Relaxed crystal structures

BaBiCl5 (C2/c), relaxed in HSEsol:
{"group": "C2/c", "cell": {"a": 12.098, "b": 8.56, "c": 10.469, "beta": 113.71}, "sites": [["Ba", "4e", 0, 0.4562, 0.25], ["Bi", "4a", 0, 0, 0], ["Cl", "4e", 0, 0.085, 0.25], ["Cl", "8f", 0.0481, 0.307, 0.9913], ["Cl", "8f", 0.2309, 0.0751, 0.625]]}

Ba6Bi5AuCl30 (P-1), relaxed in HSEsol:
{"group": "P-1", "cell": {"a": 12.385, "b": 14.495, "c": 10.264, "alpha": 107.53, "beta": 118.8, "gamma": 57.02}, "sites": [["Au", "1a", 0, 0, 0], ["Bi", "1b", 0, 0, 0.5], ["Bi", "2i", 0.3551, 0.3481, -0.0074], ["Bi", "2i", 0.364, 0.3232, 0.4906], ["Ba", "2i", 0.8804, 0.2782, 0.265], ["Ba", "2i", 0.1532, 0.6605, 0.2656], ["Ba", "2i", 0.3006, 1.1005, 0.09], ["Cl", "2i", 1.0969, 0.0403, 0.35], ["Cl", "2i", 0.3782, 0.4046, 0.2817], ["Cl", "2i", 0.6715, 0.7148, 0.2964], ["Cl", "2i", 0.9754, 0.1662, 0.993], ["Cl", "2i", 0.1875, 0.5626, 0.9548], ["Cl", "2i", 0.4968, 0.8732, 0.9668], ["Cl", "2i", 0.7838, 0.2068, 0.4307], ["Cl", "2i", 0.1526, 0.5534, 0.4797], ["Cl", "2i", 0.4872, 0.8732, 0.5895], ["Cl", "2i", 0.1163, 0.1084, 0.7391], ["Cl", "2i", 0.5841, 0.3387, 0.6922], ["Cl", "2i", 0.8432, 0.7352, 0.6923], ["Cl", "2i", 0.7801, 0.0907, 0.9967], ["Cl", "2i", 0.1309, 0.3307, 0.9677], ["Cl", "2i", 0.432, 0.627, 0.9262]]}

Ba5Bi6TeCl30 (C2), relaxed in HSEsol:
{"group": "C2", "cell": {"a": 11.652, "b": 24.593, "c": 10.625, "beta": 116.84}, "sites": [["Te", "2a", 0, 0.1935, 0], ["Ba", "2a", 0, 0.4814, 0], ["Ba", "2a", 0, 0.8597, 0], ["Ba", "2b", 0, 0.1336, 0.5], ["Ba", "2b", 0, 0.5248, 0.5], ["Ba", "2b", 0, 0.8598, 0.5], ["Bi", "4c", -0.0078, 0.0027, 0.2461], ["Bi", "4c", -0.0008, 0.3203, 0.2505], ["Bi", "4c", 0.0061, 0.6811, 0.2502], ["Cl", "2a", 0, -0.0074, 0], ["Cl", "2a", 0, 0.3554, 0], ["Cl", "2a", 0, 0.6931, 0], ["Cl", "2b", 0, 0.3021, 0.5], ["Cl", "2b", 0, 0.6532, 0.5], ["Cl", "2b", 0, 0.987, 0.5], ["Cl", "4c", 0.1701, 0.0811, 0.7887], ["Cl", "4c", 0.0026, 0.4288, 0.7149], ["Cl", "4c", 0.0064, 0.7868, 0.7456], ["Cl", "4c", 1.0001, 0.2048, 0.757], ["Cl", "4c", 1.002, 0.5662, 0.7788], ["Cl", "4c", 0.8683, 0.9105, 0.6859], ["Cl", "4c", 0.2033, 0.0637, 0.3973], ["Cl", "4c", 0.2479, 0.3064, 0.3625], ["Cl", "4c", 0.2483, 0.6942, 0.3832], ["Cl", "4c", 0.7505, 0.3053, 0.1131], ["Cl", "4c", 0.7428, 0.6833, 0.126], ["Cl", "4c", 0.7914, 0.9353, 0.1414]]}

BaBiCl5 (C2/c), no spin, relaxed in HSEsol:
{"group": "C2/c", "cell": {"a": 12.257, "b": 8.642, "c": 10.463, "beta": 114.43}, "sites": [["Ba", "4e", 0, 0.4533, 0.25], ["Bi", "4a", 0, 0, 0], ["Cl", "4e", 0, 0.0853, 0.25], ["Cl", "8f", 0.0359, 0.3067, 0.9856], ["Cl", "8f", 0.2324, 0.056, 0.625]]}

Ba6Bi6ICl29 (C2), relaxed in HSEsol:
{"group": "C2", "cell": {"a": 12.368, "b": 26.056, "c": 10.64, "beta": 115.45}, "sites": [["I", "2a", 0, 0.029, 0], ["Ba", "2a", 0, 0.1611, 0], ["Ba", "2a", 0, 0.4837, 0], ["Ba", "2a", 0, 0.8176, 0], ["Ba", "2b", 0, 0.184, 0.5], ["Ba", "2b", 0, 0.5173, 0.5], ["Ba", "2b", 0, 0.8421, 0.5], ["Bi", "4c", 0.001, -0.0015, 0.267], ["Bi", "4c", 0.0001, 0.3362, 0.2519], ["Bi", "4c", -0.0009, 0.6656, 0.2479], ["Cl", "2a", 0, 0.3608, 0], ["Cl", "2a", 0, 0.693, 0], ["Cl", "2b", 0, 0.3088, 0.5], ["Cl", "2b", 0, 0.6404, 0.5], ["Cl", "2b", 0, 0.9597, 0.5], ["Cl", "4c", 0.0108, 0.1037, 0.719], ["Cl", "4c", 0.036, 0.4375, 0.7389], ["Cl", "4c", 0.0334, 0.768, 0.7405], ["Cl", "4c", 0.9647, 0.2341, 0.7586], ["Cl", "4c", 0.9736, 0.5641, 0.7666], ["Cl", "4c", 0.986, 0.8972, 0.7743], ["Cl", "4c", 0.2374, 0.0038, 0.3972], ["Cl", "4c", 0.2331, 0.3522, 0.3784], ["Cl", "4c", 0.2318, 0.6824, 0.3722], ["Cl", "4c", 0.7675, 0.3169, 0.1268], ["Cl", "4c", 0.7651, 0.6497, 0.122], ["Cl", "4c", 0.7646, 0.9913, 0.1468]]}

Ba8Bi8AtCl39 (P2), relaxed in HSEsol:
{"group": "P2", "cell": {"a": 12.156, "b": 17.212, "c": 10.624, "beta": 114.16}, "sites": [["At", "1a", 0, 0.0455, 0], ["Ba", "1a", 0, 0.2479, 0], ["Ba", "1b", 0, 0.7577, 0.5], ["Ba", "1a", 0, 0.7283, 0], ["Ba", "1b", 0, 0.2737, 0.5], ["Ba", "1c", 0.5, 0.477, 0], ["Ba", "1d", 0.5, 0.0232, 0.5], ["Ba", "1c", 0.5, 0.9767, 0], ["Ba", "1d", 0.5, 0.5246, 0.5], ["Bi", "2e", -0.0007, -0.0042, 0.2693], ["Bi", "2e", 0, 0.5015, 0.2502], ["Bi", "2e", 0.4981, 0.2509, 0.2492], ["Bi", "2e", 0.5004, 0.7503, 0.2504], ["Cl", "1b", 0, 0.933, 0.5], ["Cl", "1a", 0, 0.5392, 0], ["Cl", "1b", 0, 0.4632, 0.5], ["Cl", "1c", 0.5, 0.2912, 0], ["Cl", "1d", 0.5, 0.21, 0.5], ["Cl", "1c", 0.5, 0.7899, 0], ["Cl", "1d", 0.5, 0.7097, 0.5], ["Cl", "2e", 0.0311, 0.1554, 0.7278], ["Cl", "2e", 0.9635, 0.8451, 0.7642], ["Cl", "2e", 0.2337, 0.0207, 0.4028], ["Cl", "2e", 0.7652, 0.9657, 0.1477], ["Cl", "2e", 0.0567, 0.6527, 0.753], ["Cl", "2e", 0.9422, 0.3505, 0.7465], ["Cl", "2e", 0.2293, 0.5424, 0.376], ["Cl", "2e", 0.7707, 0.459, 0.1244], ["Cl", "2e", 0.5404, 0.4053, 0.7379], ["Cl", "2e", 0.4677, 0.0974, 0.7651], ["Cl", "2e", 0.7303, 0.2815, 0.3696], ["Cl", "2e", 0.2645, 0.22, 0.1251], ["Cl", "2e", 0.5404, 0.9038, 0.7396], ["Cl", "2e", 0.4604, 0.5961, 0.7624], ["Cl", "2e", 0.733, 0.7786, 0.378], ["Cl", "2e", 0.2678, 0.7174, 0.1306]]}

Ba8Bi8AuCl39 (P2), relaxed in HSEsol:
{"group": "P2", "cell": {"a": 12.017, "b": 17.144, "c": 10.467, "beta": 113.47}, "sites": [["Au", "1a", 0, 0.0639, 0], ["Ba", "1a", 0, 0.2564, 0], ["Ba", "1b", 0, 0.7858, 0.5], ["Ba", "1a", 0, 0.7372, 0], ["Ba", "1b", 0, 0.278, 0.5], ["Ba", "1c", 0.5, 0.4763, 0], ["Ba", "1d", 0.5, 0.0193, 0.5], ["Ba", "1c", 0.5, 0.9759, 0], ["Ba", "1d", 0.5, 0.521, 0.5], ["Bi", "2e", 0.0013, 0.007, 0.2438], ["Bi", "2e", 0.0007, 0.5123, 0.2526], ["Bi", "2e", 0.4955, 0.2478, 0.2483], ["Bi", "2e", 0.4991, 0.7487, 0.2498], ["Cl", "1b", 0, 0.9684, 0.5], ["Cl", "1a", 0, 0.551, 0], ["Cl", "1b", 0, 0.466, 0.5], ["Cl", "1c", 0.5, 0.2908, 0], ["Cl", "1d", 0.5, 0.2057, 0.5], ["Cl", "1c", 0.5, 0.7909, 0], ["Cl", "1d", 0.5, 0.7063, 0.5], ["Cl", "2e", 0.0376, 0.1658, 0.7496], ["Cl", "2e", 0.9456, 0.8556, 0.7586], ["Cl", "2e", 0.2331, 0.0415, 0.374], ["Cl", "2e", 0.7697, 0.9651, 0.1234], ["Cl", "2e", 0.0498, 0.6652, 0.7406], ["Cl", "2e", 0.9367, 0.3611, 0.745], ["Cl", "2e", 0.2314, 0.5497, 0.3768], ["Cl", "2e", 0.7723, 0.4639, 0.1232], ["Cl", "2e", 0.5506, 0.4018, 0.7411], ["Cl", "2e", 0.4567, 0.0949, 0.7613], ["Cl", "2e", 0.7285, 0.284, 0.3697], ["Cl", "2e", 0.2625, 0.2108, 0.125], ["Cl", "2e", 0.5516, 0.9011, 0.7425], ["Cl", "2e", 0.4532, 0.5945, 0.7598], ["Cl", "2e", 0.7294, 0.7888, 0.3765], ["Cl", "2e", 0.2676, 0.7116, 0.1246]]}

Ba8Bi8HCl39 (P2), relaxed in HSEsol:
{"group": "P2", "cell": {"a": 12.266, "b": 17.547, "c": 10.274, "beta": 114.98}, "sites": [["H", "1a", 0, 0.0075, 0], ["Ba", "1a", 0, 0.2438, 0], ["Ba", "1b", 0, 0.7912, 0.5], ["Ba", "1a", 0, 0.7229, 0], ["Ba", "1b", 0, 0.2672, 0.5], ["Ba", "1c", 0.5, 0.475, 0], ["Ba", "1d", 0.5, 0.0243, 0.5], ["Ba", "1c", 0.5, 0.9774, 0], ["Ba", "1d", 0.5, 0.5227, 0.5], ["Bi", "2e", -0.0001, 0.0001, 0.2099], ["Bi", "2e", 0.0008, 0.5067, 0.2566], ["Bi", "2e", 0.4993, 0.249, 0.2491], ["Bi", "2e", 0.5029, 0.75, 0.2517], ["Cl", "1b", 0, 0.9694, 0.5], ["Cl", "1a", 0, 0.5443, 0], ["Cl", "1b", 0, 0.4522, 0.5], ["Cl", "1c", 0.5, 0.2954, 0], ["Cl", "1d", 0.5, 0.2038, 0.5], ["Cl", "1c", 0.5, 0.7971, 0], ["Cl", "1d", 0.5, 0.7034, 0.5], ["Cl", "2e", 0.0142, 0.1539, 0.7495], ["Cl", "2e", 0.9806, 0.849, 0.7805], ["Cl", "2e", 0.2354, 0.0158, 0.3101], ["Cl", "2e", 0.7638, 0.9887, 0.0723], ["Cl", "2e", 0.0289, 0.6573, 0.7272], ["Cl", "2e", 0.9638, 0.3538, 0.7582], ["Cl", "2e", 0.2342, 0.5313, 0.3882], ["Cl", "2e", 0.7671, 0.4802, 0.1265], ["Cl", "2e", 0.5353, 0.4002, 0.7324], ["Cl", "2e", 0.4578, 0.0985, 0.7626], ["Cl", "2e", 0.7336, 0.2764, 0.3756], ["Cl", "2e", 0.2667, 0.2211, 0.1168], ["Cl", "2e", 0.4857, 0.9027, 0.7085], ["Cl", "2e", 0.4994, 0.5969, 0.7845], ["Cl", "2e", 0.7398, 0.7478, 0.3753], ["Cl", "2e", 0.2652, 0.7529, 0.1316]]}

Ba8AgBi8Cl39 (P2), relaxed in HSEsol:
{"group": "P2", "cell": {"a": 11.24, "b": 16.619, "c": 10.456, "beta": 111.24}, "sites": [["Ag", "1a", 0, 0.1136, 0], ["Ba", "1a", 0, 0.3231, 0], ["Ba", "1b", 0, 0.8149, 0.5], ["Ba", "1a", 0, 0.7585, 0], ["Ba", "1b", 0, 0.278, 0.5], ["Ba", "1c", 0.5, 0.4659, 0], ["Ba", "1d", 0.5, -0.0098, 0.5], ["Ba", "1c", 0.5, 0.9711, 0], ["Ba", "1d", 0.5, 0.513, 0.5], ["Bi", "2e", 0.0068, 0.0208, 0.2259], ["Bi", "2e", 0.003, 0.5284, 0.2585], ["Bi", "2e", 0.4803, 0.2391, 0.2458], ["Bi", "2e", 0.5017, 0.7452, 0.2508], ["Cl", "1b", 0, 1.0001, 0.5], ["Cl", "1a", 0, 0.5615, 0], ["Cl", "1b", 0, 0.4743, 0.5], ["Cl", "1c", 0.5, 0.2772, 0], ["Cl", "1d", 0.5, 0.1974, 0.5], ["Cl", "1c", 0.5, 0.7847, 0], ["Cl", "1d", 0.5, 0.7027, 0.5], ["Cl", "2e", 0.0351, 0.1903, 0.77], ["Cl", "2e", 0.911, 0.8699, 0.7505], ["Cl", "2e", 0.2459, 0.0614, 0.3575], ["Cl", "2e", 0.7804, 0.9443, 0.1092], ["Cl", "2e", 0.0698, 0.6859, 0.7416], ["Cl", "2e", 0.8811, 0.387, 0.7103], ["Cl", "2e", 0.2287, 0.5822, 0.3884], ["Cl", "2e", 0.7969, 0.4331, 0.1013], ["Cl", "2e", 0.5732, 0.3972, 0.7481], ["Cl", "2e", 0.451, 0.0841, 0.7562], ["Cl", "2e", 0.7165, 0.2915, 0.3581], ["Cl", "2e", 0.2297, 0.2115, 0.1101], ["Cl", "2e", 0.5996, 0.888, 0.7658], ["Cl", "2e", 0.4294, 0.5832, 0.7541], ["Cl", "2e", 0.7102, 0.8321, 0.3964], ["Cl", "2e", 0.2706, 0.6931, 0.1214]]}

Ba7Bi8TeCl40 (P2), relaxed in HSEsol:
{"group": "P2", "cell": {"a": 11.662, "b": 16.926, "c": 10.5, "beta": 112.63}, "sites": [["Te", "1a", 0, 0.2069, 0], ["Ba", "1b", 0, 0.7545, 0.5], ["Ba", "1a", 0, 0.7278, 0], ["Ba", "1b", 0, 0.2697, 0.5], ["Ba", "1c", 0.5, 0.4839, 0], ["Ba", "1d", 0.5, 0.0196, 0.5], ["Ba", "1c", 0.5, 0.9774, 0], ["Ba", "1d", 0.5, 0.5228, 0.5], ["Bi", "2e", 0.0006, -0.0007, 0.2634], ["Bi", "2e", 0.0001, 0.4939, 0.2491], ["Bi", "2e", 0.486, 0.2516, 0.2437], ["Bi", "2e", 0.5025, 0.7501, 0.251], ["Cl", "1a", 0, 0.0657, 0], ["Cl", "1b", 0, 0.943, 0.5], ["Cl", "1a", 0, 0.5377, 0], ["Cl", "1b", 0, 0.4583, 0.5], ["Cl", "1c", 0.5, 0.292, 0], ["Cl", "1d", 0.5, 0.2096, 0.5], ["Cl", "1c", 0.5, 0.7917, 0], ["Cl", "1d", 0.5, 0.7097, 0.5], ["Cl", "2e", 0.0953, 0.1291, 0.6982], ["Cl", "2e", 0.9385, 0.8414, 0.749], ["Cl", "2e", 0.2278, 0.0594, 0.3849], ["Cl", "2e", 0.7758, 0.9515, 0.1044], ["Cl", "2e", 0.0711, 0.6493, 0.7552], ["Cl", "2e", 0.9269, 0.3459, 0.7338], ["Cl", "2e", 0.2275, 0.551, 0.3787], ["Cl", "2e", 0.7682, 0.4418, 0.132], ["Cl", "2e", 0.5622, 0.4062, 0.7473], ["Cl", "2e", 0.46, 0.098, 0.7641], ["Cl", "2e", 0.7123, 0.2879, 0.3614], ["Cl", "2e", 0.2357, 0.2021, 0.0811], ["Cl", "2e", 0.5621, 0.9038, 0.7454], ["Cl", "2e", 0.4313, 0.5975, 0.7496], ["Cl", "2e", 0.7323, 0.8028, 0.3703], ["Cl", "2e", 0.274, 0.6977, 0.1246]]}

Ba7Bi8GeCl40 (P2), relaxed in HSEsol:
{"group": "P2", "cell": {"a": 11.866, "b": 17.037, "c": 10.465, "beta": 113.59}, "sites": [["Ge", "1a", 0, 0.2034, 0], ["Ba", "1b", 0, 0.7711, 0.5], ["Ba", "1a", 0, 0.7301, 0], ["Ba", "1b", 0, 0.2789, 0.5], ["Ba", "1c", 0.5, 0.4642, 0], ["Ba", "1d", 0.5, 0.0009, 0.5], ["Ba", "1c", 0.5, 0.9596, 0], ["Ba", "1d", 0.5, 0.5081, 0.5], ["Bi", "2e", 0.0057, 0.0068, 0.2557], ["Bi", "2e", 0.001, 0.498, 0.2487], ["Bi", "2e", 0.4848, 0.2334, 0.2441], ["Bi", "2e", 0.5004, 0.7364, 0.2513], ["Cl", "1a", 0, 0.0533, 0], ["Cl", "1b", 0, 0.9601, 0.5], ["Cl", "1a", 0, 0.5423, 0], ["Cl", "1b", 0, 0.4614, 0.5], ["Cl", "1c", 0.5, 0.2747, 0], ["Cl", "1d", 0.5, 0.1913, 0.5], ["Cl", "1c", 0.5, 0.7764, 0], ["Cl", "1d", 0.5, 0.6949, 0.5], ["Cl", "2e", 0.034, 0.1664, 0.7599], ["Cl", "2e", 0.9417, 0.8568, 0.7625], ["Cl", "2e", 0.2367, 0.0441, 0.3959], ["Cl", "2e", 0.7721, 0.9675, 0.1282], ["Cl", "2e", 0.0482, 0.6613, 0.7452], ["Cl", "2e", 0.9322, 0.3536, 0.7436], ["Cl", "2e", 0.2321, 0.5421, 0.377], ["Cl", "2e", 0.7712, 0.4441, 0.1338], ["Cl", "2e", 0.5446, 0.3895, 0.7391], ["Cl", "2e", 0.4784, 0.0789, 0.7705], ["Cl", "2e", 0.7218, 0.2553, 0.3638], ["Cl", "2e", 0.2357, 0.2063, 0.1247], ["Cl", "2e", 0.5708, 0.8867, 0.7519], ["Cl", "2e", 0.4444, 0.583, 0.7559], ["Cl", "2e", 0.7268, 0.7954, 0.3792], ["Cl", "2e", 0.2698, 0.6947, 0.1259]]}

Ba7Bi8TeCl40 (P2), no spin, relaxed in HSEsol:
{"group": "P2", "cell": {"a": 11.753, "b": 16.952, "c": 10.545, "beta": 113.63}, "sites": [["Te", "1a", 0, 0.1928, 0], ["Ba", "1b", 0, 0.7802, 0.5], ["Ba", "1a", 0, 0.7598, 0], ["Ba", "1b", 0, 0.3044, 0.5], ["Ba", "1c", 0.5, 0.4642, 0], ["Ba", "1d", 0.5, -0.0013, 0.5], ["Ba", "1c", 0.5, 0.9599, 0], ["Ba", "1d", 0.5, 0.5112, 0.5], ["Bi", "2e", 0.0059, 0.0067, 0.2478], ["Bi", "2e", 0.0048, 0.5145, 0.2487], ["Bi", "2e", 0.4915, 0.2329, 0.2473], ["Bi", "2e", 0.4942, 0.7378, 0.2482], ["Cl", "1a", 0, -0.0406, 0], ["Cl", "1b", 0, 0.9795, 0.5], ["Cl", "1a", 0, 0.5565, 0], ["Cl", "1b", 0, 0.4889, 0.5], ["Cl", "1c", 0.5, 0.2731, 0], ["Cl", "1d", 0.5, 0.1934, 0.5], ["Cl", "1c", 0.5, 0.7756, 0], ["Cl", "1d", 0.5, 0.6997, 0.5], ["Cl", "2e", 0.0274, 0.1795, 0.7661], ["Cl", "2e", 0.9164, 0.8617, 0.715], ["Cl", "2e", 0.2375, 0.0498, 0.3773], ["Cl", "2e", 0.7755, 0.9502, 0.1492], ["Cl", "2e", 0.0517, 0.6753, 0.7531], ["Cl", "2e", 0.9084, 0.3716, 0.7146], ["Cl", "2e", 0.2348, 0.5622, 0.3791], ["Cl", "2e", 0.7765, 0.4465, 0.1484], ["Cl", "2e", 0.5402, 0.3889, 0.7361], ["Cl", "2e", 0.4662, 0.0787, 0.7642], ["Cl", "2e", 0.7266, 0.2528, 0.3615], ["Cl", "2e", 0.2386, 0.1913, 0.1203], ["Cl", "2e", 0.5756, 0.8896, 0.7569], ["Cl", "2e", 0.4543, 0.5827, 0.7597], ["Cl", "2e", 0.7217, 0.7938, 0.3739], ["Cl", "2e", 0.2593, 0.7002, 0.1222]]}

TlBa6Bi5Cl30 (P-1), relaxed in HSEsol:
{"group": "P-1", "cell": {"a": 11.649, "b": 14.472, "c": 10.118, "alpha": 102.13, "beta": 114.68, "gamma": 60}, "sites": [["Tl", "1a", 0, 0, 0], ["Bi", "1b", 0, 0, 0.5], ["Bi", "2i", 0.3515, 0.3347, -0.0006], ["Bi", "2i", 0.3565, 0.3189, 0.5024], ["Ba", "2i", 0.8921, 0.2906, 0.2694], ["Ba", "2i", 0.1713, 0.6372, 0.2502], ["Ba", "2i", 0.4893, 0.9917, 0.2534], ["Cl", "2i", 1.0548, 0.0409, 0.2886], ["Cl", "2i", 0.3856, 0.3854, 0.282], ["Cl", "2i", 0.6964, 0.7291, 0.295], ["Cl", "2i", 0.9252, 0.1964, 0.9716], ["Cl", "2i", 0.2019, 0.5438, 0.9487], ["Cl", "2i", 0.5356, 0.874, 0.9613], ["Cl", "2i", 0.8175, 0.2133, 0.4802], ["Cl", "2i", 0.1494, 0.5337, 0.4827], ["Cl", "2i", 0.4368, 0.8823, 0.4578], ["Cl", "2i", 0.1984, 0.0583, 0.6776], ["Cl", "2i", 0.5363, 0.3808, 0.6894], ["Cl", "2i", 0.7881, 0.7884, 0.6872], ["Cl", "2i", 0.7555, 0.0506, 0.9661], ["Cl", "2i", 0.1084, 0.3444, 0.9615], ["Cl", "2i", 0.4055, 0.6613, 0.925]]}

Ba8Bi8AtCl39 (P1), relaxed in HSEsol:
{"group": "P1", "cell": {"a": 11.943, "b": 17.193, "c": 10.104, "alpha": 91.54, "beta": 115.47, "gamma": 90.67}, "sites": [["At", "1a", 0.2024, 0.088, 0.4841], ["Ba", "1a", 0.0297, 0.2222, 0.016], ["Ba", "1a", 0.009, 0.7905, 0.5295], ["Ba", "1a", -0.0097, 0.7292, 0.0256], ["Ba", "1a", 0.0335, 0.2731, 0.5185], ["Ba", "1a", 0.487, 0.4585, -0.0318], ["Ba", "1a", 0.4957, 0.0266, 0.4965], ["Ba", "1a", 0.4698, 0.9691, -0.0216], ["Ba", "1a", 0.5092, 0.5212, 0.4748], ["Bi", "1a", 0.9587, 0.0124, 0.245], ["Bi", "1a", -0.0207, -0.0052, 0.7523], ["Bi", "1a", -0.0012, 0.5027, 0.2583], ["Bi", "1a", 0.0102, 0.5058, 0.7622], ["Bi", "1a", 0.5321, 0.2386, 0.2469], ["Bi", "1a", 0.5328, 0.2554, 0.7568], ["Bi", "1a", 0.5, 0.7462, 0.2419], ["Bi", "1a", 0.4885, 0.7411, 0.7354], ["Cl", "1a", 0.0585, 0.0374, 0.0542], ["Cl", "1a", 0.8896, 0.9662, 0.4666], ["Cl", "1a", -0.069, 0.5444, -0.0256], ["Cl", "1a", 0.0772, 0.4634, 0.5455], ["Cl", "1a", 0.6127, 0.2882, 0.0371], ["Cl", "1a", 0.4603, 0.2093, 0.457], ["Cl", "1a", 0.423, 0.7831, -0.0453], ["Cl", "1a", 0.5718, 0.7045, 0.5276], ["Cl", "1a", 0.0254, 0.1469, 0.7281], ["Cl", "1a", 0.8963, 0.1624, 0.2122], ["Cl", "1a", 0.9179, 0.8474, 0.7693], ["Cl", "1a", 0.0436, 0.8649, 0.2658], ["Cl", "1a", 0.76, 0.0307, 0.7153], ["Cl", "1a", 0.7412, 0.9596, 0.0518], ["Cl", "1a", 0.1922, 0.9266, 0.7647], ["Cl", "1a", 0.0167, 0.6625, 0.7454], ["Cl", "1a", 0.9656, 0.6522, 0.2932], ["Cl", "1a", 1.02, 0.3499, 0.7997], ["Cl", "1a", 0.0539, 0.3451, 0.2495], ["Cl", "1a", 0.2335, 0.5294, 0.3173], ["Cl", "1a", 0.7783, 0.505, 0.558], ["Cl", "1a", 0.7635, 0.4659, 0.178], ["Cl", "1a", 0.2457, 0.5208, 0.9422], ["Cl", "1a", 0.5779, 0.4042, 0.7297], ["Cl", "1a", 0.4602, 0.3867, 0.2393], ["Cl", "1a", 0.5076, 0.1012, 0.7974], ["Cl", "1a", 0.5795, 0.0843, 0.2574], ["Cl", "1a", 0.757, 0.275, 0.4418], ["Cl", "1a", 0.3124, 0.3163, 0.7402], ["Cl", "1a", 0.2979, 0.1918, 0.0674], ["Cl", "1a", 0.7583, 0.2336, 0.8043], ["Cl", "1a", 0.4834, 0.8983, 0.6958], ["Cl", "1a", 0.4447, 0.9034, 0.2527], ["Cl", "1a", 0.4731, 0.5864, 0.7485], ["Cl", "1a", 0.5355, 0.5974, 0.2076], ["Cl", "1a", 0.7337, 0.7875, 0.319], ["Cl", "1a", 0.253, 0.7311, 0.5561], ["Cl", "1a", 0.2659, 0.7184, 0.1826], ["Cl", "1a", 0.7195, 0.7354, 0.9405]]}

Ba8Bi8AtCl39 (P1), relaxed in HSEsol:
{"group": "P1", "cell": {"a": 11.653, "b": 16.455, "c": 10.183, "alpha": 92.7, "beta": 113.91, "gamma": 79.34}, "sites": [["At", "1a", 0.2294, 0.0652, 0.4379], ["Ba", "1a", 0.0206, 0.202, -0.0115], ["Ba", "1a", -0.0059, 0.7537, 0.4782], ["Ba", "1a", 0.0359, 0.6916, -0.0047], ["Ba", "1a", 0.0336, 0.2507, 0.4809], ["Ba", "1a", 0.469, 0.532, 0.0307], ["Ba", "1a", 0.5786, 0.027, 0.5259], ["Ba", "1a", 0.4569, 1.0464, -0.0198], ["Ba", "1a", 0.4473, 0.5751, 0.519], ["Bi", "1a", 0.9843, -0.0101, 0.2303], ["Bi", "1a", 0.055, -0.0226, 0.761], ["Bi", "1a", -0.0264, 0.4938, 0.2348], ["Bi", "1a", -0.0401, 0.4863, 0.7293], ["Bi", "1a", 0.5269, 0.267, 0.2726], ["Bi", "1a", 0.5216, 0.2901, 0.7636], ["Bi", "1a", 0.4987, 0.7879, 0.2614], ["Bi", "1a", 0.5052, 0.7808, 0.7904], ["Cl", "1a", 0.0939, 0.0048, 0.0326], ["Cl", "1a", 0.9449, 0.9529, 0.4613], ["Cl", "1a", -0.1043, 0.5357, -0.0474], ["Cl", "1a", 0.0469, 0.4487, 0.5143], ["Cl", "1a", 0.5387, 0.326, 0.0246], ["Cl", "1a", 0.4706, 0.2233, 0.482], ["Cl", "1a", 0.6052, 0.8011, 0.0839], ["Cl", "1a", 0.4436, 0.7669, 0.5024], ["Cl", "1a", 0.1458, 0.1158, 0.7732], ["Cl", "1a", 0.893, 0.152, 0.1905], ["Cl", "1a", 0.9876, 0.8327, 0.7695], ["Cl", "1a", 0.0657, 0.8207, 0.2403], ["Cl", "1a", 0.8373, 0.0804, 0.7134], ["Cl", "1a", 0.7611, 0.964, 0.0731], ["Cl", "1a", 0.2992, 0.9023, 0.8607], ["Cl", "1a", -0.0792, 0.6452, 0.6618], ["Cl", "1a", 0.8578, 0.6429, 0.2405], ["Cl", "1a", 1.02, 0.3209, 0.768], ["Cl", "1a", 0.0783, 0.3243, 0.2349], ["Cl", "1a", 0.1698, 0.5932, 0.2928], ["Cl", "1a", 0.7238, 0.4805, 0.5939], ["Cl", "1a", 0.7651, 0.4473, 0.1824], ["Cl", "1a", 0.1877, 0.5259, 0.9332], ["Cl", "1a", 0.4153, 0.4565, 0.719], ["Cl", "1a", 0.4479, 0.4349, 0.2873], ["Cl", "1a", 0.5924, 0.1315, 0.8293], ["Cl", "1a", 0.6318, 0.1075, 0.2814], ["Cl", "1a", 0.7543, 0.281, 0.4455], ["Cl", "1a", 0.2943, 0.2595, 0.7105], ["Cl", "1a", 0.3168, 0.1971, 0.0937], ["Cl", "1a", 0.7622, 0.31, 0.8612], ["Cl", "1a", 0.5136, 0.941, 0.7399], ["Cl", "1a", 0.4281, 0.96, 0.2315], ["Cl", "1a", 0.5768, 0.6193, 0.8488], ["Cl", "1a", 0.5924, 0.6305, 0.3206], ["Cl", "1a", 0.706, 0.8334, 0.4514], ["Cl", "1a", 0.2713, 0.6982, 0.6528], ["Cl", "1a", 0.312, 0.7114, 0.0514], ["Cl", "1a", 0.7368, 0.7669, 0.8311]]}
